Relaxed structures: P63/mmc AgCoO2(0001) on Fm-3m CaS(100)

12 cells of AgCoO2(0001) on 5 of CaS(100), with [1-210] along [001]; the film is strained by −0.4% and −4.1% in the plane and +1.1% along its normal. The learned potential PET-MAD placed the film on the substrate, for up to three pairs of terminations. DFT then relaxed up to 6 Å on each side of the interface, with the rest of the substrate held and the rest of the film rigid, and the same atoms of each slab alone.

The interface (48 Ag, 35 Ca, 48 Co, 96 O and 35 S atoms), relaxed in r2SCAN+rVV10:
262
Lattice="4.0193 4.0193 0 -12.0579 8.0386 0 0 0 57.6" pbc="T T F"
S -2.006 2.008 7.135
S -6.026 6.027 7.135
S -2.006 6.027 7.135
S -10.045 10.046 7.135
S -6.026 10.046 7.135
Ca -4.016 4.017 7.216
Ca 0.003 4.017 7.216
Ca -12.054 8.036 7.216
Ca -8.035 8.036 7.216
Ca -4.016 8.036 7.216
S 0 -0.001 10.009
Ca -2.007 2.009 9.975
S -4.019 4.019 10.009
S 0 4.019 10.009
Ca -6.027 6.028 9.975
Ca -2.007 6.028 9.975
S -8.038 8.038 10.009
S -4.019 8.038 10.009
Ca -10.046 10.047 9.975
Ca -6.027 10.048 9.975
Ca 0 0 12.832
S -2.01 2.01 12.832
S 2.01 2.01 12.832
Ca -4.019 4.019 12.832
Ca 0 4.019 12.832
S -6.029 6.029 12.832
S -2.01 6.029 12.832
Ca -8.039 8.039 12.832
Ca -4.019 8.039 12.832
S -6.029 10.048 12.832
S 0 0 15.674
Ca -2.01 2.01 15.674
Ca 2.01 2.01 15.674
S -4.019 4.019 15.674
S 0 4.019 15.674
Ca -6.029 6.029 15.674
Ca -2.01 6.029 15.674
S -8.039 8.039 15.674
S -4.019 8.039 15.674
Ca -6.029 10.048 15.674
Ca 0 0 18.516
S -2.01 2.01 18.516
S 2.01 2.01 18.516
Ca -4.019 4.019 18.516
Ca 0 4.019 18.516
S -6.029 6.029 18.516
S -2.01 6.029 18.516
Ca -8.039 8.039 18.516
Ca -4.019 8.039 18.516
S -6.029 10.048 18.516
Ca -2.036 2.015 21.338
Ca -6.029 6.026 21.285
Ca -1.992 6.002 21.341
S -4.024 8.039 21.32
Ca -10.053 10.036 21.346
S -4.024 4.013 21.381
S 0 4 21.378
S -8.04 8.039 21.432
Ca -6.031 10.049 21.377
S -8.043 12.046 21.35
S -6.01 5.995 23.999
Ca -0.1 0.074 24.136
S -2.05 2.041 24.14
S -2 5.968 24.142
Ca -3.925 7.932 24.081
S -10.037 10.033 24.144
Ca -0.017 4.004 24.294
S -5.998 10.017 24.32
Ca -4.019 3.989 24.363
Ca -8.037 8.038 24.438
Ag -6.006 6.121 26.309
Ag 1.31 2.082 26.448
Ag -6.752 10.998 26.419
Ag -2.08 1.422 26.452
Ag -1.749 6.241 26.511
Ag -4.88 9.021 26.521
O 0.081 2.232 28.226
O -2.621 2.876 28.213
O -5.312 3.55 28.222
O 2.057 4.244 28.229
O -0.614 4.926 28.194
O -3.284 5.587 28.211
O -8.663 6.894 28.22
O -6.627 8.931 28.227
O -9.336 9.605 28.224
O -5.981 6.251 28.308
O -11.338 7.598 28.283
O -3.97 8.261 28.285
Co -1.497 1.773 29.234
Co 0.505 3.795 29.206
Co -2.159 4.443 29.19
Co -4.826 5.108 29.217
Co -0.146 6.454 29.211
Co -2.829 7.113 29.226
Co -8.199 8.465 29.194
Co -10.867 9.151 29.249
Co -8.875 11.143 29.221
Co -7.534 5.792 29.258
Co -5.522 7.803 29.261
Co -6.183 10.474 29.251
O -0.368 0.638 30.216
O 1.638 2.665 30.204
O -1.031 3.325 30.193
O -3.702 3.985 30.191
O -6.383 4.654 30.216
O 0.977 5.333 30.202
O -1.705 5.989 30.199
O -4.382 6.653 30.214
O -7.081 7.351 30.215
O -9.735 8.014 30.21
O -5.061 9.349 30.226
O -7.753 10.011 30.202
Ag -0.366 0.64 32.323
Ag 1.644 2.65 32.323
Ag -1.036 3.32 32.323
Ag -3.715 3.99 32.323
Ag -6.395 4.66 32.323
Ag 0.974 5.33 32.323
Ag -1.706 6 32.323
Ag -4.385 6.669 32.323
Ag -7.065 7.339 32.323
Ag -9.744 8.009 32.323
Ag -5.055 9.349 32.323
Ag -7.735 10.019 32.323
O -0.36 0.637 34.441
O 1.65 2.646 34.441
O -1.03 3.316 34.441
O -3.709 3.986 34.441
O -6.389 4.656 34.441
O 0.98 5.326 34.441
O -1.699 5.996 34.441
O -4.379 6.666 34.441
O -7.058 7.335 34.441
O -9.738 8.005 34.441
O -5.049 9.345 34.441
O -7.728 10.015 34.441
Co -1.489 1.766 35.419
Co 0.521 3.776 35.419
Co -2.159 4.445 35.419
Co -4.838 5.115 35.419
Co -7.517 5.785 35.419
Co -0.149 6.455 35.419
Co -2.828 7.125 35.419
Co -5.508 7.795 35.419
Co -8.187 8.465 35.419
Co -10.867 9.135 35.419
Co -6.178 10.474 35.419
Co -8.857 11.144 35.419
O 0.061 2.225 36.396
O -2.618 2.895 36.396
O -5.298 3.564 36.396
O 2.071 4.234 36.396
O -0.609 4.904 36.396
O -3.288 5.574 36.396
O -5.968 6.244 36.396
O -8.647 6.914 36.396
O -11.327 7.584 36.396
O -3.958 8.254 36.396
O -6.638 8.923 36.396
O -9.317 9.593 36.396
Ag 0.067 2.223 38.512
Ag -2.612 2.893 38.512
Ag -5.292 3.562 38.512
Ag 2.077 4.232 38.512
Ag -0.603 4.902 38.512
Ag -3.282 5.572 38.512
Ag -5.962 6.242 38.512
Ag -8.642 6.912 38.512
Ag -11.321 7.582 38.512
Ag -3.952 8.252 38.512
Ag -6.632 8.921 38.512
Ag -9.311 9.591 38.512
O 0.064 2.226 40.629
O -2.615 2.896 40.629
O -5.295 3.566 40.629
O 2.074 4.236 40.629
O -0.606 4.906 40.629
O -3.285 5.576 40.629
O -5.965 6.246 40.629
O -8.644 6.916 40.629
O -11.324 7.585 40.629
O -3.955 8.255 40.629
O -6.635 8.925 40.629
O -9.314 9.595 40.629
Co -1.487 1.766 41.606
Co 0.523 3.776 41.606
Co -2.157 4.446 41.606
Co -4.836 5.116 41.606
Co -7.516 5.786 41.606
Co -0.147 6.455 41.606
Co -2.827 7.125 41.606
Co -5.506 7.795 41.606
Co -8.186 8.465 41.606
Co -10.865 9.135 41.606
Co -6.176 10.475 41.606
Co -8.856 11.145 41.606
O -0.358 0.637 42.582
O 1.652 2.647 42.582
O -1.028 3.317 42.582
O -3.707 3.987 42.582
O -6.387 4.657 42.582
O 0.982 5.327 42.582
O -1.698 5.996 42.582
O -4.377 6.666 42.582
O -7.057 7.336 42.582
O -9.736 8.006 42.582
O -5.047 9.346 42.582
O -7.727 10.016 42.582
Ag -0.366 0.64 44.7
Ag 1.644 2.65 44.7
Ag -1.036 3.32 44.7
Ag -3.715 3.99 44.7
Ag -6.395 4.66 44.7
Ag 0.974 5.33 44.7
Ag -1.706 6 44.7
Ag -4.385 6.669 44.7
Ag -7.065 7.339 44.7
Ag -9.744 8.009 44.7
Ag -5.055 9.349 44.7
Ag -7.735 10.019 44.7
O -0.345 0.644 46.805
O 1.634 2.644 46.821
O -1.015 3.324 46.805
O -3.725 3.984 46.821
O -6.373 4.663 46.805
O 0.964 5.324 46.821
O -1.684 6.003 46.805
O -4.395 6.664 46.821
O -7.043 7.343 46.805
O -9.754 8.003 46.821
O -5.065 9.343 46.821
O -7.713 10.023 46.805
Co -1.485 1.772 47.742
Co -2.155 4.452 47.742
Co -7.514 5.791 47.742
Co -2.825 7.131 47.742
Co -8.184 8.471 47.742
Co -8.854 11.15 47.742
Co 0.513 3.777 47.812
Co -4.846 5.117 47.812
Co -0.157 6.456 47.812
Co -5.516 7.796 47.812
Co -10.875 9.136 47.812
Co -6.186 10.476 47.812
O 0.046 2.224 48.747
O -2.603 2.902 48.739
O -5.313 3.564 48.747
O 2.086 4.242 48.739
O -0.623 4.903 48.747
O -3.273 5.582 48.739
O -5.982 6.243 48.747
O -8.632 6.922 48.739
O -11.342 7.583 48.747
O -3.943 8.261 48.739
O -6.652 8.923 48.747
O -9.302 9.601 48.739
Ag -1.356 1.787 50.472
Ag -2.026 4.467 50.472
Ag -7.385 5.806 50.472
Ag -2.696 7.146 50.472
Ag -8.055 8.486 50.472
Ag -8.725 11.165 50.472

The strained slab of P63/mmc AgCoO2(0001) alone (48 Ag, 48 Co and 96 O atoms), relaxed in r2SCAN+rVV10:
192
Lattice="4.0193 4.0193 0 -12.0579 8.0386 0 0 0 38.4" pbc="T T F"
Ag -9.733 7.983 7.143
Ag -7.725 9.99 7.142
Ag -6.979 7.236 7.196
Ag -4.982 9.259 7.204
Ag -0.432 0.689 7.29
Ag -1.762 6.038 7.37
O 0.05 2.176 9.051
O -2.62 2.876 9.127
O 2.1 4.225 9.051
O -0.622 4.898 9.063
O -3.274 5.559 9.059
O -6 6.256 9.056
O -8.65 6.899 9.118
O -1.284 7.55 9.059
O -11.321 7.558 9.102
O -3.984 8.259 9.059
O -6.642 8.906 9.118
O -9.302 9.558 9.06
Co -1.495 1.752 10.034
Co 0.516 3.76 9.993
Co -2.164 4.427 10.037
Co -4.841 5.098 9.995
Co -0.152 6.44 10.037
Co -2.834 7.11 10.035
Co -10.876 9.13 10.049
Co -8.874 11.132 10.049
Co -7.514 5.763 10.059
Co -5.507 7.77 10.059
Co -8.195 8.451 10.08
Co -6.179 10.455 10.089
O -0.363 0.62 11.034
O 1.636 2.639 11.015
O -1.018 3.303 11.02
O -3.727 3.983 11.021
O -6.381 4.642 11.018
O 0.973 5.293 11.02
O -1.712 5.988 11.032
O -4.385 6.638 11.018
O -7.058 7.315 11.05
O -9.746 7.998 11.049
O -7.742 10.002 11.049
O -5.045 9.321 11.052
Ag -0.369 0.623 13.143
Ag 1.641 2.633 13.143
Ag -1.039 3.303 13.143
Ag -3.718 3.972 13.143
Ag -6.398 4.642 13.143
Ag 0.971 5.312 13.143
Ag -1.709 5.982 13.143
Ag -4.388 6.652 13.143
Ag -7.068 7.322 13.143
Ag -9.747 7.992 13.143
Ag -5.058 9.332 13.143
Ag -7.738 10.001 13.143
O -0.362 0.619 15.26
O 1.647 2.629 15.26
O -1.032 3.299 15.26
O -3.712 3.969 15.26
O -6.391 4.639 15.26
O 0.977 5.309 15.26
O -1.702 5.978 15.26
O -4.382 6.648 15.26
O -7.061 7.318 15.26
O -9.741 7.988 15.26
O -5.052 9.328 15.26
O -7.731 9.998 15.26
Co -1.491 1.748 16.238
Co 0.518 3.758 16.238
Co -2.161 4.428 16.238
Co -4.841 5.098 16.238
Co -7.52 5.768 16.238
Co -0.152 6.438 16.238
Co -2.831 7.107 16.238
Co -5.511 7.777 16.238
Co -8.19 8.447 16.238
Co -10.87 9.117 16.238
Co -6.181 10.457 16.238
Co -8.86 11.127 16.238
O 0.058 2.207 17.215
O -2.621 2.877 17.215
O -5.301 3.547 17.215
O 2.068 4.217 17.215
O -0.611 4.887 17.215
O -3.291 5.557 17.215
O -5.971 6.226 17.215
O -8.65 6.896 17.215
O -11.33 7.566 17.215
O -3.961 8.236 17.215
O -6.641 8.906 17.215
O -9.32 9.576 17.215
Ag 0.064 2.205 19.332
Ag -2.615 2.875 19.332
Ag -5.295 3.545 19.332
Ag 2.074 4.215 19.332
Ag -0.606 4.885 19.332
Ag -3.285 5.555 19.332
Ag -5.965 6.225 19.332
Ag -8.644 6.894 19.332
Ag -11.324 7.564 19.332
Ag -3.955 8.234 19.332
Ag -6.635 8.904 19.332
Ag -9.314 9.574 19.332
O 0.061 2.209 21.448
O -2.618 2.879 21.448
O -5.298 3.549 21.448
O 2.071 4.219 21.448
O -0.609 4.889 21.448
O -3.288 5.558 21.448
O -5.968 6.228 21.448
O -8.647 6.898 21.448
O -11.327 7.568 21.448
O -3.958 8.238 21.448
O -6.637 8.908 21.448
O -9.317 9.578 21.448
Co -1.49 1.749 22.425
Co 0.52 3.759 22.425
Co -2.16 4.428 22.425
Co -4.839 5.098 22.425
Co -7.519 5.768 22.425
Co -0.15 6.438 22.425
Co -2.829 7.108 22.425
Co -5.509 7.778 22.425
Co -8.188 8.448 22.425
Co -10.868 9.118 22.425
Co -6.179 10.457 22.425
Co -8.858 11.127 22.425
O -0.361 0.62 23.401
O 1.649 2.63 23.401
O -1.031 3.299 23.401
O -3.71 3.969 23.401
O -6.39 4.639 23.401
O 0.979 5.309 23.401
O -1.701 5.979 23.401
O -4.38 6.649 23.401
O -7.06 7.319 23.401
O -9.739 7.989 23.401
O -5.05 9.328 23.401
O -7.729 9.998 23.401
Ag -0.369 0.623 25.519
Ag 1.641 2.633 25.519
Ag -1.039 3.303 25.519
Ag -3.718 3.972 25.519
Ag -6.398 4.642 25.519
Ag 0.971 5.312 25.519
Ag -1.709 5.982 25.519
Ag -4.388 6.652 25.519
Ag -7.068 7.322 25.519
Ag -9.747 7.992 25.519
Ag -5.058 9.332 25.519
Ag -7.738 10.001 25.519
O -0.347 0.627 27.624
O 1.631 2.627 27.641
O -1.017 3.306 27.624
O -3.728 3.967 27.641
O -6.376 4.646 27.624
O 0.961 5.306 27.641
O -1.687 5.986 27.624
O -4.398 6.646 27.641
O -7.046 7.326 27.624
O -9.757 7.986 27.641
O -5.068 9.326 27.641
O -7.716 10.005 27.624
Co -1.488 1.755 28.561
Co 0.51 3.759 28.631
Co -2.158 4.434 28.561
Co -4.849 5.099 28.631
Co -7.517 5.774 28.561
Co -0.16 6.439 28.631
Co -2.828 7.114 28.561
Co -5.519 7.779 28.631
Co -8.187 8.453 28.561
Co -10.878 9.118 28.631
Co -6.189 10.458 28.631
Co -8.857 11.133 28.561
O 0.044 2.207 29.567
O -2.606 2.885 29.558
O -5.315 3.546 29.567
O 2.083 4.225 29.558
O -0.626 4.886 29.567
O -3.276 5.565 29.558
O -5.985 6.226 29.567
O -8.635 6.904 29.558
O -11.344 7.565 29.567
O -3.946 8.244 29.558
O -6.655 8.905 29.567
O -9.305 9.584 29.558
Ag -1.359 1.77 31.291
Ag -2.029 4.449 31.291
Ag -7.388 5.789 31.291
Ag -2.699 7.129 31.291
Ag -8.058 8.469 31.291
Ag -8.728 11.148 31.291
